Relaxed surfaces of Ba2MnMoO6 (Fm-3m)

Miller indices refer to the conventional cell with roughly a = 8.2 Å. A slab's termination, or an adsorbate's site, needn't be the most stable one. Unless it was free, the lattice is the bulk crystal's, which may come from another functional.

A (100) slab with OH added as an adsorbate (8 Ba, 1 H, 4 Mn, 4 Mo and 25 O atoms, net moment 1 μB), relaxed in r2SCAN+U with the first 16 atoms held:
42
Lattice="5.7995 0 0 0 11.5991 0 0 0 24.0018" pbc="T T F"
O 2.925 2.898 6.77
O 2.865 8.699 6.766
Ba 5.788 2.897 6.974
Ba 5.799 8.699 6.972
Mo 2.898 2.901 8.572
Mo 2.891 8.7 8.568
O 1.489 1.562 8.669
O 4.339 1.561 8.676
O 1.49 4.242 8.662
O 4.338 4.242 8.67
O 1.451 7.36 8.673
O 4.3 7.361 8.665
O 1.452 10.044 8.667
O 4.301 10.04 8.662
Mn 5.796 -0.001 8.909
Mn 5.797 5.797 8.906
O 2.902 2.904 10.591
Ba 2.881 5.815 10.646
O 2.887 8.712 10.637
Ba 2.9 11.591 10.626
Ba 5.779 2.882 10.804
O 5.711 0.095 10.897
O 0.111 5.699 10.909
Ba 0.03 8.691 10.905
Mn 2.856 2.882 12.629
Mn 2.925 8.72 12.588
O 4.194 10.195 12.599
O 4.586 7.086 12.682
O 1.709 7.272 12.67
O 1.27 10.324 12.724
O 4.206 1.296 12.828
O 1.549 4.513 12.822
Mo 5.736 0.06 12.898
O 1.231 1.399 12.934
O 4.486 4.388 12.929
Mo 5.784 5.674 12.904
Ba 2.851 6.092 14.61
O 3.195 8.709 14.601
H 4.161 8.793 14.597
Ba 2.84 11.372 14.587
O 0.196 5.952 14.668
O 5.55 11.415 14.672

A (100) slab with O added as an adsorbate (8 Ba, 4 Mn, 4 Mo and 25 O atoms), relaxed in r2SCAN+U with the first 16 atoms held:
41
Lattice="5.7995 0 0 0 11.5991 0 0 0 24.0018" pbc="T T F"
O 2.925 2.898 6.77
O 2.865 8.699 6.766
Ba 5.788 2.897 6.974
Ba 5.799 8.699 6.972
Mo 2.898 2.901 8.572
Mo 2.891 8.7 8.568
O 1.489 1.562 8.669
O 4.339 1.561 8.676
O 1.49 4.242 8.662
O 4.338 4.242 8.67
O 1.451 7.36 8.673
O 4.3 7.361 8.665
O 1.452 10.044 8.667
O 4.301 10.04 8.662
Mn 5.796 -0.001 8.909
Mn 5.797 5.797 8.906
O 2.905 2.907 10.643
Ba 2.892 5.806 10.64
O 2.886 8.705 10.634
Ba 2.9 11.595 10.649
Ba 5.784 8.704 10.84
Ba 5.797 2.891 10.87
O 5.629 5.943 10.882
O 0.161 11.462 10.885
O 1.604 1.337 12.609
O 4.208 4.473 12.608
Mn 2.873 8.692 12.582
O 4.581 1.273 12.687
Mn 2.901 2.902 12.653
O 1.224 4.538 12.682
O 1.216 7.212 12.832
O 4.054 7.26 12.809
O 1.7 10.145 12.804
O 4.563 10.205 12.841
Mo 5.747 5.834 12.859
Mo 0.047 11.556 12.869
O 2.899 2.912 14.466
O 0.28 0.034 14.639
O 5.514 5.783 14.63
Ba 2.917 0.415 14.673
Ba 2.881 5.403 14.673

A (100) slab with O added as an adsorbate (8 Ba, 4 Mn, 4 Mo and 25 O atoms), relaxed in r2SCAN+U with the first 16 atoms held:
41
Lattice="5.7995 0 0 0 11.5991 0 0 0 24.0018" pbc="T T F"
O 2.925 2.898 6.77
O 2.865 8.699 6.766
Ba 5.788 2.897 6.974
Ba 5.799 8.699 6.972
Mo 2.898 2.901 8.572
Mo 2.891 8.7 8.568
O 1.489 1.562 8.669
O 4.339 1.561 8.676
O 1.49 4.242 8.662
O 4.338 4.242 8.67
O 1.451 7.36 8.673
O 4.3 7.361 8.665
O 1.452 10.044 8.667
O 4.301 10.04 8.662
Mn 5.796 -0.001 8.909
Mn 5.797 5.797 8.906
O 2.892 2.894 10.646
O 2.881 8.699 10.625
Ba 2.898 11.592 10.627
Ba 2.893 5.823 10.661
Ba 0.046 8.701 10.846
Ba 5.771 2.954 10.864
O 5.645 5.909 10.885
O 0.146 11.431 10.884
O 1.518 1.315 12.611
O 4.144 4.463 12.617
Mn 3.016 8.782 12.59
O 4.527 1.266 12.682
Mn 2.888 2.926 12.652
O 1.186 4.52 12.701
O 4.153 7.262 12.776
O 1.79 10.149 12.824
O 4.568 10.181 12.817
Mo 0.041 0.017 12.851
Mo 5.755 5.881 12.881
O 1.254 7.184 12.859
O 2.871 2.871 14.464
O 5.504 5.754 14.645
O 0.247 11.582 14.626
Ba 2.905 0.374 14.672
Ba 2.876 5.365 14.685

A (100) slab with O2H added as an adsorbate (8 Ba, 1 H, 4 Mn, 4 Mo and 26 O atoms, net moment 1 μB), relaxed in r2SCAN+U with the first 16 atoms held:
43
Lattice="5.7995 0 0 0 11.5991 0 0 0 24.0018" pbc="T T F"
O 2.925 2.898 6.77
O 2.865 8.699 6.766
Ba 5.788 2.897 6.974
Ba 5.799 8.699 6.972
Mo 2.898 2.901 8.572
Mo 2.891 8.7 8.568
O 1.489 1.562 8.669
O 4.339 1.561 8.676
O 1.49 4.242 8.662
O 4.338 4.242 8.67
O 1.451 7.36 8.673
O 4.3 7.361 8.665
O 1.452 10.044 8.667
O 4.301 10.04 8.662
Mn 5.796 -0.001 8.909
Mn 5.797 5.797 8.906
O 2.913 2.902 10.589
Ba 2.888 5.811 10.647
O 2.884 8.709 10.639
Ba 2.914 11.586 10.649
Ba 0.004 2.919 10.793
O 5.675 0.075 10.912
O 0.09 5.702 10.898
Ba 5.773 8.697 10.913
Mn 2.922 2.919 12.628
O 1.617 7.236 12.639
Mn 2.844 8.699 12.571
O 4.542 7.068 12.725
O 4.153 10.08 12.725
O 1.254 10.334 12.696
O 4.221 1.263 12.824
O 1.588 4.514 12.808
Mo 0.002 0.128 12.904
O 1.281 1.435 12.909
O 4.544 4.378 12.922
Mo 0.033 5.707 12.909
H 4.649 9.052 14.433
Ba 2.923 6.084 14.633
O 2.768 8.683 14.591
Ba 2.896 11.321 14.648
O 0.232 5.918 14.674
O 5.619 11.468 14.668
O 4.091 8.827 15.215

A (100) slab with O2H added as an adsorbate (8 Ba, 1 H, 4 Mn, 4 Mo and 26 O atoms, net moment 1 μB), relaxed in r2SCAN+U with the first 16 atoms held:
43
Lattice="5.7995 0 0 0 11.5991 0 0 0 24.0018" pbc="T T F"
O 2.925 2.898 6.77
O 2.865 8.699 6.766
Ba 5.788 2.897 6.974
Ba 5.799 8.699 6.972
Mo 2.898 2.901 8.572
Mo 2.891 8.7 8.568
O 1.489 1.562 8.669
O 4.339 1.561 8.676
O 1.49 4.242 8.662
O 4.338 4.242 8.67
O 1.451 7.36 8.673
O 4.3 7.361 8.665
O 1.452 10.044 8.667
O 4.301 10.04 8.662
Mn 5.796 -0.001 8.909
Mn 5.797 5.797 8.906
Ba 2.917 0.018 10.64
O 2.902 2.91 10.648
Ba 2.882 5.789 10.63
O 2.885 8.704 10.581
Ba 0.001 8.691 10.787
Ba 5.784 2.894 10.927
O 0.081 5.87 10.901
O 5.689 11.513 10.907
Mn 2.893 2.924 12.6
O 1.642 4.368 12.648
Mn 2.906 8.698 12.616
O 1.238 1.27 12.707
O 4.104 1.471 12.681
O 4.53 4.52 12.738
O 1.566 7.091 12.795
O 4.234 10.315 12.803
Mo 0.012 5.894 12.9
O 4.521 7.215 12.905
O 1.294 10.164 12.905
Mo 0.012 11.472 12.904
Ba 2.935 0.281 14.591
Ba 2.893 5.568 14.588
O 5.603 0.09 14.666
O 2.629 2.946 14.682
O 0.216 5.7 14.669
O 3.855 2.836 15.518
H 3.455 2.887 16.397

A (100) slab with O2H added as an adsorbate (8 Ba, 1 H, 4 Mn, 4 Mo and 26 O atoms, net moment 1 μB), relaxed in r2SCAN+U with the first 16 atoms held:
43
Lattice="5.7995 0 0 0 11.5991 0 0 0 24.0018" pbc="T T F"
O 2.925 2.898 6.77
O 2.865 8.699 6.766
Ba 5.788 2.897 6.974
Ba 5.799 8.699 6.972
Mo 2.898 2.901 8.572
Mo 2.891 8.7 8.568
O 1.489 1.562 8.669
O 4.339 1.561 8.676
O 1.49 4.242 8.662
O 4.338 4.242 8.67
O 1.451 7.36 8.673
O 4.3 7.361 8.665
O 1.452 10.044 8.667
O 4.301 10.04 8.662
Mn 5.796 -0.001 8.909
Mn 5.797 5.797 8.906
Ba 2.888 0.011 10.631
Ba 2.916 5.786 10.642
O 2.885 8.705 10.581
O 2.906 2.901 10.651
Ba 0.005 8.713 10.795
Ba 5.781 2.907 10.924
O 5.687 5.877 10.905
O 0.082 11.519 10.899
O 1.628 1.427 12.639
Mn 2.886 2.886 12.596
Mn 2.916 8.717 12.615
O 4.532 1.287 12.739
O 4.106 4.322 12.695
O 1.227 4.521 12.716
O 4.229 7.08 12.794
O 1.562 10.303 12.798
Mo 0.003 5.923 12.904
O 1.291 7.222 12.898
O 4.522 10.199 12.901
Mo 0.023 11.521 12.9
Ba 2.905 0.229 14.583
Ba 2.924 5.528 14.591
O 0.222 0.097 14.673
O 2.625 2.86 14.664
O 5.6 5.727 14.673
O 3.84 2.953 15.514
H 3.418 2.923 16.382

A (100) slab with O2H added as an adsorbate (8 Ba, 1 H, 4 Mn, 4 Mo and 26 O atoms, net moment 1 μB), relaxed in r2SCAN+U with the first 16 atoms held:
43
Lattice="5.7995 0 0 0 11.5991 0 0 0 24.0018" pbc="T T F"
O 2.925 2.898 6.77
O 2.865 8.699 6.766
Ba 5.788 2.897 6.974
Ba 5.799 8.699 6.972
Mo 2.898 2.901 8.572
Mo 2.891 8.7 8.568
O 1.489 1.562 8.669
O 4.339 1.561 8.676
O 1.49 4.242 8.662
O 4.338 4.242 8.67
O 1.451 7.36 8.673
O 4.3 7.361 8.665
O 1.452 10.044 8.667
O 4.301 10.04 8.662
Mn 5.796 -0.001 8.909
Mn 5.797 5.797 8.906
O 2.912 2.904 10.594
Ba 2.918 5.85 10.646
O 2.891 8.7 10.583
Ba 2.863 11.547 10.642
Ba 5.765 2.919 10.839
O 5.752 5.915 10.909
Ba 0.008 8.701 10.86
O 0.018 11.474 10.917
Mn 2.829 2.913 12.639
Mn 2.903 8.691 12.633
O 1.388 1.231 12.729
O 4.433 1.295 12.821
O 1.358 4.538 12.772
O 4.418 4.536 12.775
O 1.44 7.237 12.795
O 4.207 7.27 12.8
O 1.658 10.099 12.804
O 4.39 10.165 12.807
Mo 0.034 5.849 12.896
Mo 5.731 11.583 12.893
Ba 2.804 0.168 14.669
H 4.73 2.969 14.669
Ba 2.975 5.609 14.679
O 5.725 5.956 14.675
O 0.118 11.442 14.664
O 2.798 2.897 14.784
O 4.123 2.974 15.432

A (100) slab with O2H added as an adsorbate (8 Ba, 1 H, 4 Mn, 4 Mo and 26 O atoms, net moment 1 μB), relaxed in r2SCAN+U with the first 16 atoms held:
43
Lattice="5.7995 0 0 0 11.5991 0 0 0 24.0018" pbc="T T F"
O 2.925 2.898 6.77
O 2.865 8.699 6.766
Ba 5.788 2.897 6.974
Ba 5.799 8.699 6.972
Mo 2.898 2.901 8.572
Mo 2.891 8.7 8.568
O 1.489 1.562 8.669
O 4.339 1.561 8.676
O 1.49 4.242 8.662
O 4.338 4.242 8.67
O 1.451 7.36 8.673
O 4.3 7.361 8.665
O 1.452 10.044 8.667
O 4.301 10.04 8.662
Mn 5.796 -0.001 8.909
Mn 5.797 5.797 8.906
Ba 2.887 0.009 10.645
O 2.899 2.91 10.641
Ba 2.916 5.791 10.648
O 2.888 8.701 10.587
Ba 0.008 8.722 10.791
Ba 5.772 2.9 10.915
O 5.673 5.879 10.91
O 0.087 11.505 10.898
O 1.611 1.439 12.637
Mn 2.849 2.898 12.571
Mn 2.921 8.722 12.628
O 4.538 1.269 12.728
O 4.158 4.274 12.731
O 1.256 4.543 12.693
O 4.217 7.061 12.821
O 1.588 10.317 12.809
Mo 0.005 5.934 12.903
O 1.279 7.242 12.909
O 4.545 10.179 12.916
Mo 0.032 11.51 12.909
H 4.642 3.256 14.427
Ba 2.919 0.288 14.632
O 2.764 2.884 14.59
Ba 2.904 5.524 14.649
O 0.229 0.118 14.675
O 5.618 5.674 14.666
O 4.089 3.024 15.211

A (100) slab (8 Ba, 4 Mn, 4 Mo and 24 O atoms), relaxed in r2SCAN+U with the first 16 atoms held:
40
Lattice="5.7995 0 0 0 11.5991 0 0 0 24.0018" pbc="T T F"
O 2.925 2.898 6.77
O 2.865 8.699 6.766
Ba 5.788 2.897 6.974
Ba 5.799 8.699 6.972
Mo 2.898 2.901 8.572
Mo 2.891 8.7 8.568
O 1.489 1.562 8.669
O 4.339 1.561 8.676
O 1.49 4.242 8.662
O 4.338 4.242 8.67
O 1.451 7.36 8.673
O 4.3 7.361 8.665
O 1.452 10.044 8.667
O 4.301 10.04 8.662
Mn 5.796 -0.001 8.909
Mn 5.797 5.797 8.906
Ba 2.897 -0.001 10.622
O 2.907 2.907 10.581
Ba 2.895 5.801 10.622
O 2.882 8.706 10.578
Ba 5.792 2.901 10.88
O 5.795 5.795 10.923
Ba 5.797 8.701 10.879
O 5.796 11.595 10.925
Mn 2.896 2.903 12.597
Mn 2.894 8.703 12.594
O 1.413 1.339 12.838
O 4.365 1.343 12.833
O 1.427 4.459 12.832
O 4.378 4.462 12.842
O 1.426 7.143 12.828
O 4.376 7.141 12.836
O 1.414 10.259 12.842
O 4.364 10.258 12.83
Mo 5.794 0.001 12.933
Mo 5.797 5.801 12.931
Ba 2.898 0 14.53
Ba 2.893 5.804 14.529
O 0.011 5.803 14.734
O 5.779 11.597 14.736
